Ni5SnS2 (I4/mmm)

Ni5SnS2 was derived from Ni5GeS2 (I4/mmm; itself a constructed crystal) by replacing Ge by Sn.

Method
r2SCAN+rVV10: meta-GGA DFT (VASP), gave the structure

Computing times, on virtual CPUs of a shared Intel Xeon server
Method | k-points | One run
r2SCAN+rVV10 (VASP) | 9×9×9 | not given
PBEsol+DMFT (w2dynamics) | 10×10×10 | 11 min on 8 CPUs
One run is the wall time to compute the 8-atom cell from scratch, at fixed geometry with those k-points, plus any analysis of its bands, orbitals and charges, which differs between methods. DMFT's k-points and times are for primitive cells, which can have fewer atoms, and one run covers its bands and all the iterations of its loop.

The properties listed below are for a state with no moment on Ni. The formation energy's elemental references include the S8 molecule. The density of states is a broadened average over interpolated bands, and can be 20% or more from the value at the Fermi level itself.

Structure
The crystal is tetragonal (I4/mmm). Its primitive cell in JSON:
{"lattice_angstrom": [[0.0, -3.6401, 0.0], [-3.6401, 0.0, 0.0], [1.8201, -1.8201, -8.5922]], "species": ["S", "S", "Ni", "Ni", "Ni", "Ni", "Ni", "Sn"], "fractional": [[0.18, 0.82, 0.6401], [0.82, 0.18, 0.3599], [0.0, 0.0, 0.0], [0.6099, 0.8901, 0.7803], [0.3901, 0.1099, 0.2197], [0.1099, 0.3901, 0.7803], [0.8901, 0.6099, 0.2197], [0.5, 0.5, 0.0]]}

Properties
Method | Formation energy (eV/atom) | Volume per atom (Å³) | Density of states at E_F (states/eV per atom)
r2SCAN+rVV10 | −0.365 | 14.23 | 0.65

It has no band gap in r2SCAN+rVV10, and the states at the Fermi level are mainly Ni d. Dynamical mean-field theory (PBEsol+DMFT in w2dynamics; U = 8.5 eV and J = 0.93 eV on Ni d; a static U of 3 eV on S p) describes the paramagnet at 600 K. Such results depend on U and J, and some true Mott insulators stay metals. The paramagnet is a Fermi liquid. It has a mass enhancement of 1.4 and no large unscreened d moment.